Relaxed surfaces of IrRh3 (Pm-3m)

Miller indices refer to the conventional cell with roughly a = 3.8 Å. A slab's termination, or an adsorbate's site, needn't be the most stable one. Unless it was free, the lattice is the bulk crystal's, which may come from another functional.

A (111) slab (4 Ir and 12 Rh atoms), relaxed in r2SCAN:
16
Lattice="5.3883 0 0 2.6942 4.6664 0 0 0 20.9393" pbc="T T F"
Ir 0 0 7.234
Rh 4.043 2.334 7.223
Rh 6.733 2.334 7.223
Rh 5.388 4.664 7.223
Rh 1.35 0.779 9.392
Rh 4.039 0.779 9.392
Rh 2.694 3.108 9.392
Ir 5.388 3.111 9.375
Rh 5.388 1.559 11.547
Rh 4.044 3.887 11.547
Rh 6.733 3.887 11.547
Ir 2.694 1.555 11.564
Ir 0 0 13.705
Rh 2.694 0.002 13.716
Rh 1.349 2.332 13.716
Rh 4.039 2.332 13.716

A (111) slab with H added as an adsorbate (1 H, 4 Ir and 12 Rh atoms), relaxed in r2SCAN with the first 8 atoms held:
17
Lattice="5.3883 0 0 2.6942 4.6664 0 0 0 20.9393" pbc="T T F"
Ir 0 0 5.984
Rh 4.043 2.334 5.973
Rh 6.733 2.334 5.973
Rh 5.388 4.664 5.973
Rh 1.35 0.779 8.142
Rh 4.039 0.779 8.142
Rh 2.694 3.108 8.142
Ir 5.388 3.111 8.125
Ir 2.694 1.555 10.317
Rh 5.388 1.567 10.313
Rh 4.051 3.883 10.313
Rh 6.726 3.883 10.313
Rh 2.694 0.007 12.462
Rh 1.353 2.33 12.462
Rh 4.035 2.33 12.462
Ir 0 0 12.552
H 0 0 14.132

A (111) slab with H added as an adsorbate (1 H, 4 Ir and 12 Rh atoms), relaxed in r2SCAN with the first 8 atoms held:
17
Lattice="5.3883 0 0 2.6942 4.6664 0 0 0 20.9393" pbc="T T F"
Ir 0 0 5.984
Rh 4.043 2.334 5.973
Rh 6.733 2.334 5.973
Rh 5.388 4.664 5.973
Rh 1.35 0.779 8.142
Rh 4.039 0.779 8.142
Rh 2.694 3.108 8.142
Ir 5.388 3.111 8.125
Ir 2.699 1.558 10.32
Rh 5.39 1.559 10.303
Rh 4.045 3.888 10.303
Rh 6.732 3.887 10.292
Rh 2.727 0 12.487
Rh 4.05 2.338 12.475
Rh 1.363 2.362 12.487
Ir 8.06 4.653 12.485
H 1.257 0.725 13.464

A (111) slab with H added as an adsorbate (1 H, 4 Ir and 12 Rh atoms), relaxed in r2SCAN with the first 8 atoms held:
17
Lattice="5.3883 0 0 2.6942 4.6664 0 0 0 20.9393" pbc="T T F"
Ir 0 0 5.984
Rh 4.043 2.334 5.973
Rh 6.733 2.334 5.973
Rh 5.388 4.664 5.973
Rh 1.35 0.779 8.142
Rh 4.039 0.779 8.142
Rh 2.694 3.108 8.142
Ir 5.388 3.111 8.125
Ir 2.698 1.553 10.317
Rh 5.393 1.56 10.295
Rh 4.043 3.888 10.305
Rh 6.734 3.882 10.295
Rh 2.725 0.001 12.497
Ir 5.358 0.017 12.495
Rh 1.357 2.327 12.452
Rh 4.056 2.306 12.497
H 3.91 3.964 13.477

A (111) slab (4 Ir and 12 Rh atoms), relaxed in HSE06+D4 with the first 8 atoms held:
16
Lattice="5.3883 0 0 2.6942 4.6664 0 0 0 20.9393" pbc="T T F"
Ir 0 0 5.984
Rh 4.043 2.334 5.973
Rh 6.733 2.334 5.973
Rh 5.388 4.664 5.973
Rh 1.35 0.779 8.142
Rh 4.039 0.779 8.142
Rh 2.694 3.108 8.142
Ir 5.388 3.111 8.125
Ir 2.694 1.555 10.247
Rh 5.388 1.557 10.211
Rh 4.043 3.888 10.211
Rh 6.734 3.888 10.211
Ir 0 0 12.345
Rh 2.694 0.006 12.367
Rh 1.352 2.33 12.367
Rh 4.036 2.33 12.367

A (111) slab with H added as an adsorbate (1 H, 4 Ir and 12 Rh atoms), relaxed in HSE06+D4 with the first 8 atoms held:
17
Lattice="5.3883 0 0 2.6942 4.6664 0 0 0 20.9393" pbc="T T F"
Ir 0 0 5.984
Rh 4.043 2.334 5.973
Rh 6.733 2.334 5.973
Rh 5.388 4.664 5.973
Rh 1.35 0.779 8.142
Rh 4.039 0.779 8.142
Rh 2.694 3.108 8.142
Ir 5.388 3.111 8.125
Ir 2.695 1.556 10.244
Rh 5.384 1.556 10.211
Rh 4.04 3.885 10.211
Rh 6.73 3.886 10.192
Rh 4.038 2.331 12.381
Rh 6.749 2.359 12.388
Ir 8.04 4.642 12.388
Rh 5.418 4.665 12.388
H 1.279 0.739 13.315
